Relaxed structures: Pnma CoB(110) on Pnma SrSnO3(010)

3 cells of CoB(110) on 2 of SrSnO3(010), with [1-10] along [100]; the film is strained by −1.8% and −3.8% in the plane and +2.3% along its normal. The learned potential PET-MAD placed the film on the substrate, for up to three pairs of terminations. DFT then relaxed up to 6 Å on each side of the interface, with the rest of the substrate held and the rest of the film rigid, and the same atoms of each slab alone.

The interface (48 B, 48 Co, 60 O, 20 Sn and 20 Sr atoms), relaxed in r2SCAN+rVV10:
196
Lattice="0 5.7189 0 -11.4363 0 0 0 0 43.2" pbc="T T F"
O -11.14 0.087 6.642
O -5.422 0.087 6.642
O -8.872 2.946 6.643
O -3.154 2.946 6.643
Sr -11.343 2.667 6.818
Sr -5.625 2.667 6.818
Sr -8.663 5.524 6.818
Sr -2.945 5.524 6.818
O -7.4 1.17 8.442
O -1.682 1.17 8.442
O -6.896 4.031 8.439
O -1.177 4.031 8.439
Sn -8.567 2.846 8.656
Sn -2.849 2.846 8.656
Sn -5.727 5.705 8.655
Sn -0.009 5.705 8.655
O -10.251 1.665 8.935
O -4.533 1.665 8.935
O -9.763 4.523 8.934
O -4.045 4.523 8.934
Sr -8.599 0.162 10.713
Sr -2.881 0.162 10.713
O -8.205 2.777 10.685
O -2.487 2.777 10.685
Sr -11.413 3.024 10.713
Sr -5.695 3.024 10.713
O -6.09 5.635 10.685
O -0.372 5.635 10.685
O -10.194 1.615 12.425
O -4.476 1.615 12.425
O -9.819 4.475 12.425
O -4.101 4.475 12.425
Sn -5.718 0 12.707
Sn 0 0 12.707
Sn -8.577 2.859 12.707
Sn -2.859 2.859 12.707
O -7.335 1.244 12.989
O -1.617 1.244 12.989
O -6.96 4.103 12.989
O -1.242 4.103 12.989
O -11.056 0.071 14.727
O -5.338 0.071 14.727
Sr -5.747 2.712 14.727
Sr -0.029 2.712 14.727
O -8.958 2.93 14.727
O -3.24 2.93 14.727
Sr -8.548 5.571 14.727
Sr -2.83 5.571 14.727
O -7.335 1.244 16.465
O -1.617 1.244 16.465
O -6.96 4.103 16.465
O -1.242 4.103 16.465
Sn -5.718 0 16.747
Sn 0 0 16.747
Sn -8.577 2.859 16.747
Sn -2.859 2.859 16.747
O -10.194 1.615 17.029
O -4.476 1.615 17.029
O -9.819 4.475 17.029
O -4.101 4.475 17.029
Sr -8.606 0.148 18.767
Sr -2.888 0.148 18.767
O -8.197 2.789 18.767
O -2.479 2.789 18.767
Sr -11.407 3.007 18.767
Sr -5.689 3.007 18.767
O -6.099 5.648 18.767
O -0.38 5.648 18.767
O -4.421 1.61 20.435
O -10.178 1.572 20.533
O -9.853 4.453 20.456
O -4.112 4.452 20.54
Sn -5.705 0.029 20.782
Sn -8.588 2.87 20.79
Sn -2.849 2.867 20.803
Sn -0.002 5.689 20.791
O -7.306 1.3 20.971
O -6.998 4.164 20.998
O -1.584 1.256 21.063
O -1.24 4.092 21.064
Sr -5.665 2.757 22.601
Sr -8.603 5.592 22.634
O -5.197 0.226 22.748
Sr -0.053 2.572 22.757
O -9.093 3.013 22.8
Sr -2.8 5.659 22.784
O -11.068 0.088 22.88
O -3.239 2.846 22.895
O -7.289 1.36 23.945
O -6.902 4.245 24.029
O -1.255 4.077 24.164
Sn -5.922 0.098 24.715
O -1.654 1.213 24.715
Sn -8.274 2.982 24.723
Sn -2.883 3.242 24.947
Sn -11.333 5.362 24.904
O -4.059 4.924 24.997
O -9.373 4.726 25.107
O -10.268 1.686 25.224
O -5.106 2.169 25.269
B -1.924 1.007 26.069
B -9.451 1.383 26.325
B -5.82 2.531 26.408
Co -3.741 1.843 26.735
Co -7.635 1.899 26.849
Co -0.057 1.936 26.765
Co -4.739 5.339 26.95
Co -8.686 5.365 26.953
B -6.685 0.144 27.229
Co -0.908 5.375 27.16
B -2.816 0.169 27.354
B -10.508 0.256 27.505
B -8.641 3.416 27.637
B -4.713 3.426 27.636
B -0.937 3.446 27.67
Co -6.674 3.932 27.866
Co -2.835 3.987 28.01
Co -10.484 4.014 28.081
Co -5.678 1.654 28.297
Co -1.867 1.723 28.364
Co -9.53 1.758 28.445
B -3.778 2.328 28.747
B -11.426 2.355 28.783
B -7.597 2.358 28.797
B -5.69 5.426 28.829
B -9.501 5.497 28.954
B -1.892 5.491 28.977
Co -7.582 0.352 29.23
Co -3.785 0.359 29.276
Co -11.412 0.38 29.382
Co -8.561 3.848 29.73
Co -4.776 3.819 29.693
Co -0.96 3.844 29.754
B -10.48 4.439 30.117
B -6.658 4.439 30.068
B -2.869 4.442 30.102
B -4.755 1.841 30.257
B -8.557 1.851 30.28
B -0.964 1.867 30.283
Co -6.661 2.454 30.65
Co -10.483 2.463 30.676
Co -2.87 2.463 30.653
Co -9.492 0.215 31.044
Co -5.699 0.208 31.022
Co -1.896 0.218 31.063
B -11.425 0.81 31.445
B -7.613 0.81 31.445
B -3.801 0.81 31.445
B -9.515 3.955 31.619
B -5.703 3.955 31.619
B -1.891 3.955 31.619
Co -11.42 4.572 32.003
Co -7.608 4.572 32.003
Co -3.796 4.572 32.003
Co -8.562 2.306 32.367
Co -4.75 2.306 32.367
Co -0.938 2.306 32.367
B -10.465 2.907 32.763
B -6.653 2.907 32.763
B -2.841 2.907 32.763
B -8.568 0.362 32.971
B -4.756 0.362 32.971
B -0.944 0.362 32.971
Co -10.473 0.966 33.336
Co -6.661 0.966 33.336
Co -2.849 0.966 33.336
Co -9.501 4.406 33.671
Co -5.689 4.406 33.671
Co -1.877 4.406 33.671
B -11.43 5.026 34.091
B -7.618 5.026 34.091
B -3.806 5.026 34.091
B -9.507 2.455 34.318
B -5.695 2.455 34.318
B -1.883 2.455 34.318
Co -11.405 3.059 34.626
Co -7.593 3.059 34.626
Co -3.781 3.059 34.626
Co -8.582 0.82 35.036
Co -4.77 0.82 35.036
Co -0.958 0.82 35.036
B -10.501 1.406 35.505
B -6.689 1.406 35.505
B -2.877 1.406 35.505
B -8.595 4.668 35.738
B -4.783 4.668 35.738
B -0.971 4.668 35.738
Co -10.508 5.174 35.838
Co -6.695 5.174 35.838
Co -2.883 5.174 35.838
Co -9.498 2.999 36.261
Co -5.685 2.999 36.261
Co -1.873 2.999 36.261
B -11.369 3.53 36.606
B -7.556 3.53 36.606
B -3.744 3.53 36.606

The strained slab of Pnma CoB(110) alone (48 B and 48 Co atoms), relaxed in r2SCAN+rVV10:
96
Lattice="0 5.7189 0 -11.4363 0 0 0 0 24" pbc="T T F"
B -9.477 1.341 6.881
B -5.665 1.342 6.881
B -1.853 1.341 6.881
Co -11.409 1.909 7.188
Co -7.597 1.909 7.188
Co -3.785 1.909 7.188
Co -8.595 5.441 7.638
Co -4.783 5.441 7.638
Co -0.971 5.441 7.638
B -10.502 0.232 7.782
B -6.69 0.232 7.783
B -2.878 0.232 7.782
B -8.557 3.489 8.072
B -4.745 3.488 8.072
B -0.933 3.489 8.072
Co -10.458 4.059 8.484
Co -6.646 4.059 8.484
Co -2.834 4.059 8.484
Co -9.471 1.793 8.834
Co -5.659 1.793 8.834
Co -1.847 1.793 8.834
B -11.387 2.404 9.19
B -7.575 2.404 9.191
B -3.763 2.404 9.191
B -9.496 5.557 9.43
B -5.684 5.557 9.43
B -1.872 5.557 9.43
Co -11.377 0.457 9.821
Co -7.565 0.457 9.821
Co -3.753 0.457 9.821
Co -8.554 3.895 10.177
Co -4.742 3.895 10.177
Co -0.93 3.895 10.177
B -10.458 4.505 10.569
B -6.646 4.505 10.569
B -2.834 4.505 10.569
B -8.547 1.938 10.758
B -4.735 1.938 10.758
B -0.923 1.938 10.758
Co -10.463 2.541 11.127
Co -6.651 2.541 11.127
Co -2.839 2.541 11.127
Co -9.488 0.284 11.525
Co -5.676 0.284 11.525
Co -1.864 0.284 11.525
B -11.403 0.884 11.918
B -7.591 0.884 11.918
B -3.779 0.884 11.918
B -9.493 4.03 12.092
B -5.681 4.03 12.092
B -1.869 4.03 12.092
Co -11.398 4.647 12.476
Co -7.586 4.647 12.476
Co -3.774 4.647 12.476
Co -8.541 2.381 12.84
Co -4.729 2.381 12.84
Co -0.916 2.381 12.84
B -10.443 2.982 13.236
B -6.631 2.982 13.236
B -2.819 2.982 13.236
B -8.546 0.437 13.444
B -4.734 0.437 13.444
B -0.922 0.437 13.444
Co -10.451 1.041 13.809
Co -6.639 1.041 13.809
Co -2.827 1.041 13.809
Co -9.479 4.481 14.144
Co -5.667 4.481 14.144
Co -1.855 4.481 14.144
B -11.408 5.101 14.564
B -7.596 5.101 14.564
B -3.784 5.101 14.564
B -9.485 2.53 14.791
B -5.673 2.53 14.791
B -1.861 2.53 14.791
Co -11.383 3.134 15.099
Co -7.571 3.134 15.099
Co -3.759 3.134 15.099
Co -8.56 0.895 15.509
Co -4.748 0.895 15.509
Co -0.936 0.895 15.509
B -10.479 1.481 15.978
B -6.667 1.481 15.978
B -2.855 1.481 15.978
B -8.573 4.743 16.212
B -4.761 4.743 16.212
B -0.949 4.743 16.212
Co -10.486 5.249 16.311
Co -6.674 5.249 16.311
Co -2.861 5.249 16.311
Co -9.476 3.073 16.734
Co -5.664 3.073 16.734
Co -1.851 3.073 16.734
B -11.347 3.605 17.079
B -7.535 3.605 17.079
B -3.723 3.605 17.079

The interface (48 B, 48 Co, 60 O, 20 Sn and 20 Sr atoms), relaxed in r2SCAN+rVV10:
196
Lattice="0 5.7189 0 -11.4363 0 0 0 0 43.2" pbc="T T F"
O -11.14 0.087 6.66
O -5.422 0.087 6.66
O -8.872 2.946 6.661
O -3.154 2.946 6.661
Sr -11.343 2.667 6.836
Sr -5.625 2.667 6.836
Sr -8.663 5.524 6.836
Sr -2.945 5.524 6.836
O -7.4 1.17 8.46
O -1.682 1.17 8.46
O -6.896 4.031 8.457
O -1.177 4.031 8.457
Sn -8.567 2.846 8.674
Sn -2.849 2.846 8.674
Sn -5.727 5.705 8.673
Sn -0.009 5.705 8.673
O -10.251 1.665 8.953
O -4.533 1.665 8.953
O -9.763 4.523 8.951
O -4.045 4.523 8.951
Sr -8.599 0.162 10.731
Sr -2.881 0.162 10.731
O -8.205 2.777 10.703
O -2.487 2.777 10.703
Sr -11.413 3.024 10.731
Sr -5.695 3.024 10.731
O -6.09 5.635 10.703
O -0.372 5.635 10.703
O -10.194 1.615 12.443
O -4.476 1.615 12.443
O -9.819 4.475 12.443
O -4.101 4.475 12.443
Sn -5.718 0 12.725
Sn 0 0 12.725
Sn -8.577 2.859 12.725
Sn -2.859 2.859 12.725
O -7.335 1.244 13.007
O -1.617 1.244 13.007
O -6.96 4.103 13.007
O -1.242 4.103 13.007
O -11.056 0.071 14.745
O -5.338 0.071 14.745
Sr -5.747 2.712 14.745
Sr -0.029 2.712 14.745
O -8.958 2.93 14.745
O -3.24 2.93 14.745
Sr -8.548 5.571 14.745
Sr -2.83 5.571 14.745
O -7.335 1.244 16.483
O -1.617 1.244 16.483
O -6.96 4.103 16.483
O -1.242 4.103 16.483
Sn -5.718 0 16.765
Sn 0 0 16.765
Sn -8.577 2.859 16.765
Sn -2.859 2.859 16.765
O -10.194 1.615 17.047
O -4.476 1.615 17.047
O -9.819 4.475 17.047
O -4.101 4.475 17.047
Sr -8.606 0.148 18.785
Sr -2.888 0.148 18.785
O -8.197 2.789 18.785
O -2.479 2.789 18.785
Sr -11.407 3.007 18.785
Sr -5.689 3.007 18.785
O -6.099 5.648 18.785
O -0.38 5.648 18.785
O -10.176 1.597 20.509
O -4.447 1.608 20.519
O -9.83 4.467 20.538
O -4.102 4.469 20.528
Sn -8.574 2.87 20.807
Sn -2.849 2.873 20.811
Sn -5.707 5.718 20.797
Sn -0.012 5.715 20.797
O -7.282 1.296 21.02
O -1.622 1.246 21.101
O -6.983 4.132 21.051
O -1.222 4.091 21.055
Sr -11.425 2.66 22.74
Sr -5.716 2.683 22.733
Sr -8.531 5.667 22.707
O -5.374 0.083 22.821
O -11.039 0.151 22.803
O -3.257 2.957 22.841
O -8.953 2.811 22.851
Sr -2.888 5.655 22.876
O -1.333 4.11 24.222
O -6.873 4.157 24.25
O -1.369 1.336 24.549
O -7.466 1.282 24.577
O -4.441 1.54 24.787
O -9.579 4.774 24.758
Sn 0.001 5.433 24.76
Sn -5.848 0.027 24.878
Sn -2.779 2.836 24.851
Sn -8.448 3.125 24.861
O -3.945 4.569 25.31
O -10.404 2.235 25.519
Co -0.448 1.423 26.455
Co -7.786 1.456 26.659
Co -4.079 1.525 26.697
B -9.77 2.012 26.741
B -4.068 4.972 26.688
B -6.006 2.085 27.061
B -2.246 2.11 27.064
B -7.894 5.234 27.152
B -0.372 5.235 27.195
Co -5.939 0.021 27.421
Co -9.835 0.086 27.497
Co -2.238 0.091 27.56
Co -8.812 3.574 27.795
Co -5.011 3.555 27.933
Co -1.239 3.595 27.893
B -10.76 4.136 28.117
B -6.918 4.123 28.11
B -3.167 4.154 28.112
B -8.847 1.603 28.38
B -1.221 1.607 28.431
B -5.043 1.565 28.478
Co -10.752 2.198 28.692
Co -6.963 2.19 28.832
Co -3.146 2.19 28.852
Co -7.922 5.64 29.184
Co -4.14 5.63 29.218
Co -0.307 5.648 29.218
B -9.841 0.542 29.542
B -6.023 0.532 29.609
B -2.216 0.527 29.588
B -7.923 3.688 29.738
B -0.285 3.669 29.729
B -4.111 3.693 29.773
Co -9.83 4.283 30.111
Co -6.038 4.294 30.147
Co -2.216 4.291 30.144
Co -8.879 2.032 30.5
Co -5.06 2.047 30.549
Co -1.23 2.041 30.523
B -10.769 2.642 30.9
B -6.972 2.644 30.922
B -3.143 2.648 30.931
B -8.88 0.064 31.087
B -5.057 0.064 31.096
B -1.25 0.066 31.101
Co -10.788 0.663 31.48
Co -6.976 0.663 31.48
Co -3.164 0.663 31.48
Co -7.919 4.136 31.868
Co -4.107 4.136 31.868
Co -0.295 4.136 31.868
B -9.829 4.743 32.242
B -6.017 4.743 32.242
B -2.205 4.743 32.242
B -7.926 2.165 32.426
B -4.114 2.165 32.426
B -0.302 2.165 32.426
Co -9.833 2.779 32.81
Co -6.021 2.779 32.81
Co -2.209 2.779 32.81
Co -8.87 0.526 33.185
Co -5.057 0.526 33.185
Co -1.245 0.526 33.185
B -10.78 1.126 33.597
B -6.968 1.126 33.597
B -3.156 1.126 33.597
B -8.883 4.296 33.756
B -5.071 4.296 33.756
B -1.259 4.296 33.756
Co -10.781 4.909 34.102
Co -6.969 4.909 34.102
Co -3.157 4.909 34.102
Co -7.955 2.607 34.507
Co -4.143 2.607 34.507
Co -0.331 2.607 34.507
B -9.859 3.217 34.878
B -6.047 3.217 34.878
B -2.235 3.217 34.878
B -7.926 0.718 35.252
B -4.114 0.718 35.252
B -0.302 0.718 35.252
Co -9.844 1.262 35.481
Co -6.032 1.262 35.481
Co -2.22 1.262 35.481
Co -8.862 4.769 35.776
Co -5.05 4.769 35.776
Co -1.238 4.769 35.776
B -10.753 5.322 36.206
B -6.941 5.322 36.206
B -3.129 5.322 36.206
B -8.898 2.842 36.371
B -5.086 2.842 36.371
B -1.274 2.842 36.371
Co -10.804 3.419 36.581
Co -6.992 3.419 36.581
Co -3.18 3.419 36.581

The strained slab of Pnma CoB(110) alone (48 B and 48 Co atoms), relaxed in r2SCAN+rVV10:
96
Lattice="0 5.7189 0 -11.4363 0 0 0 0 23.04" pbc="T T F"
Co -7.868 1.481 6.562
Co -4.056 1.481 6.562
Co -0.244 1.481 6.562
B -9.783 2.055 6.811
B -5.971 2.055 6.811
B -2.159 2.055 6.811
B -7.921 5.291 6.971
B -4.109 5.291 6.971
B -0.297 5.291 6.971
Co -9.806 0.114 7.39
Co -5.993 0.114 7.39
Co -2.181 0.114 7.39
Co -8.83 3.624 7.7
Co -5.018 3.624 7.7
Co -1.206 3.624 7.7
B -10.758 4.157 7.91
B -6.946 4.157 7.91
B -3.134 4.157 7.91
B -8.814 1.651 8.295
B -5.002 1.651 8.295
B -1.19 1.651 8.295
Co -10.731 2.252 8.665
Co -6.919 2.252 8.665
Co -3.107 2.252 8.665
Co -7.915 5.675 9.068
Co -4.103 5.675 9.068
Co -0.291 5.675 9.068
B -9.815 0.569 9.431
B -6.003 0.569 9.431
B -2.191 0.569 9.431
B -7.916 3.726 9.585
B -4.104 3.726 9.585
B -0.291 3.726 9.585
Co -9.827 4.333 9.984
Co -6.015 4.333 9.984
Co -2.203 4.333 9.984
Co -8.853 2.08 10.378
Co -5.041 2.08 10.378
Co -1.229 2.08 10.378
B -10.76 2.688 10.763
B -6.948 2.688 10.763
B -3.136 2.688 10.763
B -8.859 0.107 10.949
B -5.047 0.107 10.949
B -1.234 0.107 10.949
Co -10.771 0.706 11.33
Co -6.959 0.706 11.33
Co -3.147 0.706 11.33
Co -7.902 4.179 11.718
Co -4.09 4.179 11.718
Co -0.278 4.179 11.718
B -9.812 4.786 12.091
B -6 4.786 12.091
B -2.188 4.786 12.091
B -7.909 2.208 12.276
B -4.097 2.208 12.276
B -0.285 2.208 12.276
Co -9.816 2.822 12.66
Co -6.004 2.822 12.66
Co -2.192 2.822 12.66
Co -8.853 0.569 13.035
Co -5.04 0.569 13.035
Co -1.228 0.569 13.035
B -10.763 1.169 13.447
B -6.951 1.169 13.447
B -3.139 1.169 13.447
B -8.866 4.339 13.605
B -5.054 4.339 13.605
B -1.242 4.339 13.605
Co -10.764 4.952 13.951
Co -6.952 4.952 13.951
Co -3.14 4.952 13.951
Co -7.938 2.65 14.357
Co -4.126 2.65 14.357
Co -0.314 2.65 14.357
B -9.842 3.26 14.728
B -6.03 3.26 14.728
B -2.218 3.26 14.728
B -7.909 0.761 15.102
B -4.097 0.761 15.102
B -0.285 0.761 15.102
Co -9.828 1.305 15.33
Co -6.015 1.305 15.33
Co -2.203 1.305 15.33
Co -8.846 4.813 15.626
Co -5.034 4.813 15.626
Co -1.221 4.813 15.626
B -10.736 5.365 16.056
B -6.924 5.365 16.056
B -3.112 5.365 16.056
B -8.881 2.885 16.221
B -5.069 2.885 16.221
B -1.257 2.885 16.221
Co -10.787 3.463 16.431
Co -6.975 3.463 16.431
Co -3.163 3.463 16.431

The interface (48 B, 48 Co, 60 O, 20 Sn and 20 Sr atoms), relaxed in r2SCAN+rVV10:
196
Lattice="0 5.7189 0 -11.4363 0 0 0 0 44.8" pbc="T T F"
O -10.223 1.623 7.138
O -4.505 1.623 7.138
O -9.791 4.479 7.152
O -4.073 4.479 7.152
Sn -8.623 2.834 7.39
Sn -2.904 2.834 7.39
Sn -11.388 5.696 7.393
Sn -5.67 5.696 7.393
O -7.27 1.301 7.592
O -1.552 1.301 7.592
O -7.022 4.16 7.592
O -1.304 4.16 7.592
Sr -5.751 2.729 9.315
Sr -0.033 2.729 9.315
Sr -8.541 5.586 9.315
Sr -2.823 5.586 9.315
O -11.073 0.06 9.389
O -5.355 0.06 9.389
O -8.938 2.912 9.387
O -3.22 2.912 9.387
O -7.344 1.233 11.109
O -1.626 1.233 11.109
O -6.952 4.094 11.105
O -1.234 4.094 11.105
Sn -5.721 0 11.4
Sn -0.003 0 11.4
Sn -8.573 2.859 11.401
Sn -2.855 2.859 11.401
O -10.194 1.615 11.676
O -4.476 1.615 11.676
O -9.819 4.475 11.676
O -4.101 4.475 11.676
Sr -8.606 0.148 13.414
Sr -2.888 0.148 13.414
O -8.197 2.789 13.414
O -2.479 2.789 13.414
Sr -11.407 3.007 13.414
Sr -5.689 3.007 13.414
O -6.099 5.648 13.414
O -0.38 5.648 13.414
O -10.194 1.615 15.152
O -4.476 1.615 15.152
O -9.819 4.475 15.152
O -4.101 4.475 15.152
Sn -5.718 0 15.434
Sn 0 0 15.434
Sn -8.577 2.859 15.434
Sn -2.859 2.859 15.434
O -7.335 1.244 15.717
O -1.617 1.244 15.717
O -6.96 4.103 15.717
O -1.242 4.103 15.717
O -11.056 0.071 17.455
O -5.338 0.071 17.455
Sr -5.747 2.712 17.455
Sr -0.029 2.712 17.455
O -8.958 2.93 17.455
O -3.24 2.93 17.455
Sr -8.548 5.571 17.455
Sr -2.83 5.571 17.455
O -7.335 1.244 19.193
O -1.617 1.244 19.193
O -6.96 4.103 19.193
O -1.242 4.103 19.193
Sn -5.718 0 19.475
Sn 0 0 19.475
Sn -8.577 2.859 19.475
Sn -2.859 2.859 19.475
O -10.194 1.615 19.757
O -4.476 1.615 19.757
O -9.819 4.475 19.757
O -4.101 4.475 19.757
Sr -5.693 3.03 21.447
Sr -2.808 0.124 21.468
Sr -8.684 0.171 21.455
O -2.518 2.809 21.478
Sr -11.381 2.992 21.532
O -6.184 5.655 21.472
O -0.287 5.7 21.487
O -8.192 2.764 21.559
O -4.519 1.656 23.242
O -9.793 4.477 23.23
O -4.15 4.546 23.283
Sn -5.748 0.076 23.422
O -10.132 1.585 23.39
Sn -2.83 2.842 23.483
Sn -11.428 5.717 23.536
O -1.631 1.19 23.636
Sn -8.542 2.885 23.626
O -1.175 4.058 23.594
O -6.94 4.227 23.918
O -7.228 1.335 23.986
Sr -2.69 5.444 25.34
O -3.058 3.016 25.421
Sr -8.739 5.56 25.377
Sr -5.502 2.929 25.49
Sr -0.03 2.876 25.573
O -8.971 3.103 25.636
O -11.324 5.568 25.597
O -5.161 0.416 26.206
B -5.883 0.77 27.343
Co -0.149 0.387 27.644
B -1.994 1.089 27.576
Co -8.696 2.783 27.638
B -9.582 1.037 27.675
Co -3.865 0.447 27.877
Co -7.793 0.486 27.994
B -6.824 2.15 28.139
Co -4.934 2.585 28.366
Co -1.09 2.615 28.383
B -10.636 2.071 28.496
B -3.007 2.108 28.517
B -1.084 4.557 28.619
B -8.736 4.537 28.682
B -4.894 4.531 28.702
Co -6.84 3.958 29.049
Co -10.591 3.965 29.06
Co -2.993 3.976 29.118
Co -5.811 0.506 29.419
Co -9.706 0.478 29.525
Co -1.996 0.489 29.48
B -3.935 5.603 29.846
B -0.136 5.595 29.817
B -7.747 5.584 29.863
B -9.669 2.467 30.026
B -5.883 2.446 30.059
B -2.049 2.447 30.111
Co -7.77 1.844 30.347
Co -3.926 1.833 30.476
Co -0.111 1.829 30.5
Co -8.734 4.102 30.802
Co -4.937 4.104 30.803
Co -1.095 4.097 30.791
B -10.626 3.511 31.186
B -6.843 3.491 31.176
B -3.014 3.509 31.207
B -1.101 0.337 31.39
B -8.719 0.363 31.376
B -4.921 0.351 31.378
Co -6.829 5.473 31.747
Co -10.641 5.463 31.767
Co -3.016 5.464 31.753
Co -9.654 2.008 32.145
Co -5.862 2.002 32.146
Co -2.042 2.006 32.172
B -7.769 1.405 32.545
B -3.957 1.405 32.545
B -0.145 1.405 32.545
B -9.671 3.979 32.719
B -5.859 3.979 32.719
B -2.047 3.979 32.719
Co -7.764 3.361 33.103
Co -3.951 3.361 33.103
Co -0.139 3.361 33.103
Co -8.718 5.628 33.467
Co -4.906 5.628 33.467
Co -1.094 5.628 33.467
B -10.621 5.027 33.863
B -6.809 5.027 33.863
B -2.997 5.027 33.863
B -8.724 1.853 34.072
B -4.912 1.853 34.072
B -1.1 1.853 34.072
Co -10.629 1.249 34.436
Co -6.817 1.249 34.436
Co -3.005 1.249 34.436
Co -9.657 3.527 34.772
Co -5.845 3.527 34.772
Co -2.033 3.527 34.772
B -7.774 2.908 35.191
B -3.962 2.908 35.191
B -0.15 2.908 35.191
B -9.663 5.479 35.418
B -5.851 5.479 35.418
B -2.039 5.479 35.418
Co -7.749 4.875 35.727
Co -3.937 4.875 35.727
Co -0.125 4.875 35.727
Co -8.738 1.395 36.136
Co -4.925 1.395 36.136
Co -1.113 1.395 36.136
B -10.657 0.809 36.605
B -6.845 0.809 36.605
B -3.033 0.809 36.605
B -8.751 3.265 36.839
B -4.939 3.265 36.839
B -1.127 3.265 36.839
Co -10.663 2.76 36.939
Co -6.851 2.76 36.939
Co -3.039 2.76 36.939
Co -9.653 4.935 37.361
Co -5.841 4.935 37.361
Co -2.029 4.935 37.361
B -7.712 4.403 37.706
B -3.9 4.403 37.706
B -0.088 4.403 37.706
